Relaxed structures: amorphous Si65Al29Y6 oxynitride with 24% N

A learned potential made each cell by melting and quenching, and set its density. DFT then relaxed only the atoms.

A cell of the glass (Al8N12O37Si20Y2), relaxed in r2SCAN:
79
Lattice="10.0515 0 0 0 10.0515 0 0 0 10.0515" pbc="T T T"
O 4.198 6.195 0.388
N 4.719 8.842 0.732
Si 3.539 0.124 0.827
N 8.897 2.664 0.824
Si 2.067 3.551 0.81
O 0.945 4.849 0.827
Si 7.616 3.699 1.079
Si 6.104 1.135 1.333
O 1.591 2.2 1.478
O 9.816 8.058 1.549
N 4.406 1.269 1.822
O 3.357 4.043 1.756
O 2.287 9.666 1.812
O 6.396 2.737 1.876
Si 4.009 5.586 1.863
Al 10.014 2.096 2.141
N 7.945 4.935 2.186
O 6.208 7.173 2.338
Si 5.598 8.688 2.264
N 6.795 9.94 2.321
Al 9.748 5.114 2.465
Al 0.73 9.068 2.513
N 9.728 0.465 2.843
Al 4.775 2.944 2.759
O 5.281 4.884 2.753
O 3.124 6.451 2.833
Si 6.735 5.763 3.029
O 0.429 3.636 3.235
O 4.432 8.847 3.424
Si 8.188 10.043 3.42
O 9.968 6.364 3.559
Y 3.011 0.594 3.877
Al 3.344 7.593 4.086
O 8.275 8.616 4.129
O 1.658 8.483 4.256
O 7.757 1.185 4.458
Al 8.701 7.017 4.537
N 4.384 2.394 4.604
N 7.136 5.995 4.65
Si 1.031 3.627 4.803
O 1.247 2.022 5.076
O 2.509 4.305 5.131
O 7.184 3.449 5.5
O 3.946 7.267 5.648
O 9.941 4.254 5.691
Si 7.472 1.92 5.843
Si 3.877 3.639 5.781
Si 0.84 8.348 5.839
Si 6.716 4.953 5.95
O 9.794 7.1 6.024
O 0.112 9.73 5.983
N 3.773 9.933 6.03
O 5.063 4.723 6.079
Si 4.603 1.308 6.191
Al 0.361 1.301 6.444
O 6.181 1.25 6.582
Si 3.579 8.38 6.764
O 8.728 1.768 6.89
Al 9.523 5.438 6.874
O 1.962 8.137 6.948
N 3.712 2.49 7.105
N 7.676 5.429 7.313
O 1.177 1.628 7.946
O 0.621 5 8.122
O 4.182 8.022 8.244
Si 2.679 2.015 8.425
Si 7.425 5.803 8.977
Y 8.548 1.207 9.143
O 6.325 6.98 9.269
O 9.253 9.278 9.282
O 3.188 0.763 9.404
O 2.596 3.357 9.375
Si 0.466 5.779 9.485
N 8.914 6.4 9.631
O 1.142 7.251 9.613
Si 4.846 7.536 9.638
O 6.986 4.406 9.781
O 6.553 1.112 9.863
Si 9.695 7.942 10.013

A cell of the glass (Al9N11O38Si19Y2), relaxed in r2SCAN:
79
Lattice="10.024 0 0 0 10.024 0 0 0 10.024" pbc="T T T"
O 4.241 5.94 0.339
N 1.242 3.177 0.408
O 6.4 4.465 0.359
Si 4.758 4.414 0.546
N 2.211 7.624 0.62
N 8.433 1.664 0.674
Si 2.203 9.3 0.73
O 9.891 6.327 0.823
O 0.699 9.787 1.072
Al 9.011 9.979 1.205
Al 1.168 6.805 1.921
Y 7.902 7.032 1.939
Si 1.034 3.602 2.006
O 9.389 3.695 1.967
O 3.184 9.741 1.956
O 4.387 4.109 2.127
Si 8.4 2.394 2.23
O 1.882 5.093 2.432
O 8.098 9.173 2.478
O 7.109 2.883 3.034
O 9.789 7.043 3.066
O 1.416 2.669 3.223
Si 3.427 4.893 3.167
O 9.165 1.328 3.339
O 3.98 6.34 3.536
O 6.461 7.065 3.464
O 1.899 7.96 3.508
Si 2.985 9.274 3.504
O 4.384 8.762 4.129
Al 8.257 9.852 4.109
Al 0.842 1.345 4.186
Si 5.096 7.302 4.25
O 2.27 0.379 4.34
O 8.923 4.619 4.337
Si 0.453 7.727 4.363
O 3.317 4.08 4.537
Al 7.556 3.596 4.562
N 9.759 9.13 4.873
O 6.13 4.577 5.208
O 7.025 0.187 5.271
Al 4.68 3.495 5.319
O 0.576 6.491 5.432
Si 9.497 5.309 5.666
O 7.758 2.553 5.904
N 5.406 6.997 5.95
O 0.417 1.471 5.969
N 5.053 2.027 6.107
O 8.133 6.06 6.233
Si 6.634 1.432 6.261
Si 6.546 5.765 6.325
Al 0.132 9.714 6.536
O 0.092 4.131 6.587
Si 0.548 2.657 7.127
O 1.626 9.097 7.135
O 4.341 9.47 7.179
Si 5.133 7.979 7.347
O 8.835 9.49 7.67
N 2.084 2.74 7.777
O 6.695 1.174 7.925
O 6.36 5.212 7.851
O 6.642 8.181 7.895
Si 2.948 8.933 7.962
Y 4.164 1.706 8.091
O 9.515 2.045 8.305
N 3.722 7.449 8.264
O 9.519 7.17 8.4
Si 8.149 8.1 8.624
Al 8.195 0.812 8.767
N 1.758 5.434 9.053
Si 2.287 3.714 9.172
N 8.874 4.613 9.165
Si 7.292 5.217 9.223
Si 0.047 5.869 9.285
O 2.853 9.903 9.323
N 3.952 3.442 9.497
Si 2.983 6.577 9.548
O 7.418 6.798 9.722
Al 9.499 3.02 9.874
O 8.144 9.223 9.864

A cell of the glass (Al9N12O37Si20Y), relaxed in r2SCAN:
79
Lattice="10.0148 0 0 0 10.0148 0 0 0 10.0148" pbc="T T T"
N 0.859 0.811 0.224
Al 1.619 2.429 0.19
N 8.278 6.114 0.277
Al 8.79 4.304 0.417
Al 1.73 5.136 0.504
Si 6.745 6.775 0.526
O 0.827 6.573 0.735
O 3.136 8.888 0.841
O 8.351 0.205 0.934
O 2.41 3.602 1.465
O 9.369 4.039 2.014
O 6.317 7.058 2.112
Si 2.845 8.528 2.37
Si 8.191 9.868 2.475
O 2.854 6.881 2.616
Si 3.531 3.522 2.677
N 4.612 4.786 2.66
O 8.493 8.258 2.685
O 6.68 0.413 2.828
O 1.394 9.13 2.751
O 4.393 2.151 3.009
N 7.095 3.118 3.229
Si 7.392 7.246 3.312
O 9.271 0.567 3.449
Si 6.098 1.792 3.423
Si 8.553 3.993 3.372
O 3.971 9.102 3.42
O 7.685 5.571 3.616
Si 3.61 5.818 3.564
Al 6.081 4.566 3.722
Si 0.757 0.106 3.87
O 2.541 4.436 3.946
O 1.672 1.399 4.129
O 9.578 3.866 4.585
Al 4.937 8.23 4.621
N 6.775 8.026 4.679
O 0.816 6.445 4.834
N 4.47 6.456 4.841
O 5.726 1.486 5
Al 0.988 4.735 4.958
Y 3.413 0.946 5.232
O 0.815 9.202 5.233
N 5.699 4.118 5.471
Si 0.621 7.697 5.857
O 4.131 9.04 5.961
Si 5.279 5.6 6.109
Si 5.674 2.623 6.272
O 9.027 7.638 6.277
Si 7.402 7.752 6.254
O 6.596 6.366 6.712
O 1.391 4.538 6.79
N 4.199 2.221 6.973
N 1.963 7.502 6.958
O 6.899 2.296 7.239
O 4.181 5.406 7.308
Si 3.263 8.562 7.306
O 6.88 8.868 7.305
O 9.159 3.401 7.418
Al 2.423 5.837 7.495
N 2.777 0.03 7.946
Si 0.22 4.409 8.017
Si 3.997 1.22 8.293
Si 8.131 2.397 8.25
O 9.99 6.015 8.287
N 4.463 7.885 8.307
O 8.775 0.926 8.486
Si 5.828 8.878 8.568
O 5.352 0.411 8.799
Al 4.466 6.199 8.939
O 2.824 5.621 9.249
O 9.627 8.517 9.366
O 7.805 3.141 9.634
N 0.641 3.899 9.593
Si 9.434 0.114 9.748
O 3.238 1.787 9.672
Si 9.652 6.925 9.711
O 6.611 8.243 9.84
Al 2.367 9.983 9.763
O 5.659 5.724 10.006

A cell of the glass (Al8N12O37Si20Y2), relaxed in r2SCAN:
79
Lattice="10.0515 0 0 0 10.0515 0 0 0 10.0515" pbc="T T T"
Si 9.842 8.167 0.281
O 0.941 9.275 0.369
Si 6.598 3.899 0.533
Al 6.778 9.123 0.526
O 8.243 4.069 0.561
Si 4.113 7.605 0.664
O 8.436 8.673 0.839
O 2.319 1.431 0.927
Si 2.502 3.029 0.948
O 0.305 6.729 0.904
Al 9.436 2.732 0.974
N 0.946 3.804 0.995
N 3.259 6.189 1.244
O 6.391 2.529 1.347
O 5.812 5.062 1.298
N 3.464 9.073 1.349
O 5.623 8.005 1.357
Si 2.032 9.949 1.408
Al 1.519 5.567 1.584
O 6.428 0.147 1.982
Si 4.371 5.182 2.063
N 3.603 3.602 2.233
O 8.761 1.557 2.298
Si 7.067 1.583 2.439
Al 4.877 9.407 2.502
N 1.277 0.055 2.914
Al 9.565 0.192 3.252
O 1.298 5.264 3.347
O 4.797 6.019 3.396
O 4.321 1.095 3.633
Si 3.738 2.693 3.695
O 6.849 1.982 3.93
O 8.416 9.136 3.852
O 7.131 6.953 4.25
O 5.051 8.623 4.154
N 2.102 2.539 4.27
Si 1.609 0.877 4.392
O 9.805 6.941 4.419
Si 5.522 6.987 4.46
Si 1.067 3.899 4.554
Si 1.272 6.413 4.622
O 9.589 3.512 4.698
O 4.551 3.682 4.678
O 2.323 7.586 4.74
Si 8.447 7.768 4.701
O 0.028 0.867 4.886
Al 4.59 0.017 5.254
O 2.702 0.113 5.358
Y 8.22 2.018 5.484
N 1.583 5.091 5.682
Si 4.967 4.582 5.968
N 5.153 6.299 5.975
O 5.983 0.731 6.198
O 6.404 3.832 6.317
O 8.424 8.015 6.321
Al 2.51 8.52 6.276
O 0.915 8.748 6.847
N 4.328 9.074 6.98
N 3.851 4.268 7.242
Si 2.393 5.243 7.18
O 2.799 6.852 7.265
Si 9.494 8.66 7.352
Al 4.519 7.295 7.478
O 8.974 0.122 7.63
Si 5.345 0.293 7.681
O 7.858 2.345 7.694
Si 7.122 3.843 7.773
O 8.179 4.999 7.854
O 4.455 1.624 8.108
O 1.41 4.88 8.364
Si 4.376 3.205 8.5
Si 8.052 0.985 8.653
O 9.52 7.73 8.752
N 6.596 0.067 8.948
N 5.972 3.737 9.003
Y 9.687 5.322 9.243
O 4.64 7.372 9.205
O 3.351 3.41 9.693
O 8.968 1.533 9.837

A cell of the glass (Al10N12O38Si19Y2), relaxed in r2SCAN:
81
Lattice="10.0879 0 0 0 10.0879 0 0 0 10.0879" pbc="T T T"
N 1.464 1.796 0.172
Si 6.689 8.588 0.238
N 8.309 1.506 0.265
O 8.113 7.923 0.32
Al 2.814 0.348 0.606
Si 0.957 5.28 0.626
Si 5.121 6.179 0.651
Si 2.482 7.912 0.899
Al 9.727 8.175 0.853
O 4.213 1.269 1.04
N 1.051 6.927 1.011
O 3.65 6.766 1.291
O 6.142 9.054 1.674
O 1.295 4.11 1.84
O 2.268 9.222 1.821
Si 8.326 1.992 1.895
Si 1.22 2.361 1.867
N 5.629 5.351 2.015
O 7.662 3.441 2.187
N 9.884 1.708 2.523
Al 4.277 1.583 2.73
Y 3.5 4.865 2.746
O 8.146 6.109 2.722
O 9.223 8.583 2.709
Si 7.061 4.856 2.847
O 7.693 0.717 2.933
N 2.43 1.836 2.995
Si 6.433 9.677 3.112
Al 9.402 0.181 3.584
O 5.204 0.43 3.626
O 4.692 3.125 3.588
Si 8.404 7.428 3.655
N 6.971 8.376 4.124
O 0.93 9.741 4.239
Si 1.987 0.997 4.391
N 6.782 4.582 4.516
O 2.256 7.312 4.789
Si 5.277 3.937 4.923
O 4.002 5.078 4.879
O 9.216 7.046 4.973
O 3.039 10.041 5.104
Si 1.887 8.795 5.337
O 9.038 0.612 5.434
O 1.231 1.991 5.424
Si 6.202 8.08 5.665
Al 3.429 6.472 5.804
O 4.614 7.764 5.843
O 8.929 3.061 5.915
Si 9.901 1.871 6.225
Al 7.522 4.029 6.163
O 6.283 9.52 6.439
N 5.66 3.326 6.466
O 6.973 6.962 6.48
Al 8.716 6.904 6.688
Al 7.937 10.003 6.684
N 1.689 8.866 6.998
O 8.97 8.707 7.19
O 8.406 5.06 7.37
O 3.27 6.039 7.481
O 4.041 1.157 7.585
Y 3.962 9.185 7.614
Si 4.864 2.518 7.736
O 7.954 1.194 7.825
O 0.412 1.55 7.794
O 0.85 4.041 7.783
N 0.093 6.726 7.906
Si 0.367 8.397 8.008
O 3.426 3.4 8.192
Si 9.84 5.141 8.228
Al 1.671 2.709 8.542
Si 3.421 5.004 8.668
O 5.927 2.38 8.972
Si 7.09 1.266 9.191
O 6.408 9.841 9.312
Al 9.94 0.901 9.494
O 4.763 5.142 9.531
N 0.258 9.224 9.524
O 3.13 8.833 9.701
O 2.268 4.93 9.799
O 9.719 4.854 9.886
O 5.691 7.404 9.855

A cell of the glass (Al8N12O37Si20Y2), relaxed in r2SCAN:
79
Lattice="10.0515 0 0 0 10.0515 0 0 0 10.0515" pbc="T T T"
O 9.255 1.564 0.102
O 1.852 2.348 0.051
O 0.199 4.075 0.211
N 7.693 9.371 0.19
O 1.703 6.169 0.365
O 4.338 3.196 0.511
O 0.68 8.612 0.503
Si 6.027 3.359 0.551
Si 2.034 7.784 0.645
N 6.576 1.746 0.921
O 8.968 6.364 1.009
Si 7.346 6.088 1.144
O 5.326 8.597 1.241
Y 2.367 4.179 1.282
O 3.407 0.73 1.447
N 6.744 4.541 1.719
Y 9.091 8.639 1.749
N 2.424 7.766 2.326
O 7.257 7.274 2.366
Si 6.469 1.358 2.612
Si 6.02 8.357 2.655
Si 3.54 1.342 2.897
O 3.894 5.42 2.952
O 2.589 2.663 3.135
Si 7.55 3.974 3.149
O 9.114 4.419 3.115
O 5.032 1.885 3.195
O 7.582 2.358 3.258
N 6.681 9.812 3.26
Si 2.654 6.434 3.416
N 1.514 5.205 3.63
Si 2.219 8.853 3.634
O 5.207 7.485 3.752
O 3.105 0.126 3.903
O 0.623 9.227 3.86
Al 5.349 5.687 3.978
Si 0.013 4.841 4.339
N 6.849 4.8 4.437
Al 2.227 3.659 4.543
N 2.725 7.592 4.735
O 8.402 8.991 5.002
Si 6.945 9.733 5.043
O 0.537 3.408 5.076
Si 9.901 9.401 5.392
O 6.922 1.133 5.636
N 9.254 5.7 5.566
O 4.653 5.893 5.613
Al 4.572 7.768 5.625
O 5.944 8.764 5.784
O 10.027 0.855 5.862
O 3.143 3.821 5.936
Si 7.709 4.926 5.927
Al 9.776 2.477 6.385
O 8.186 3.361 6.393
Si 2.116 7.648 6.39
N 0.479 8.199 6.413
O 5.524 3.396 6.65
Si 4.394 4.541 6.643
O 1.656 6.126 6.808
Si 0.04 6.538 6.826
Al 6.786 2.263 6.931
N 3.456 8.395 7.001
O 7.016 5.756 7.079
O 0.315 2.695 7.971
O 4.398 5.261 8.081
O 7.298 1.41 8.35
O 9.558 6.239 8.293
Al 6.095 5.497 8.539
Si 3.889 9.095 8.471
O 3.654 0.634 8.636
O 5.483 8.849 8.653
O 6.571 3.945 9.229
Si 0.315 2.599 9.55
O 3.136 8.273 9.666
Si 7.707 0.979 9.833
Al 0.033 5.769 9.85
N 6.523 6.691 9.874
Si 6.315 8.397 9.941
Al 3.454 1.612 10.015
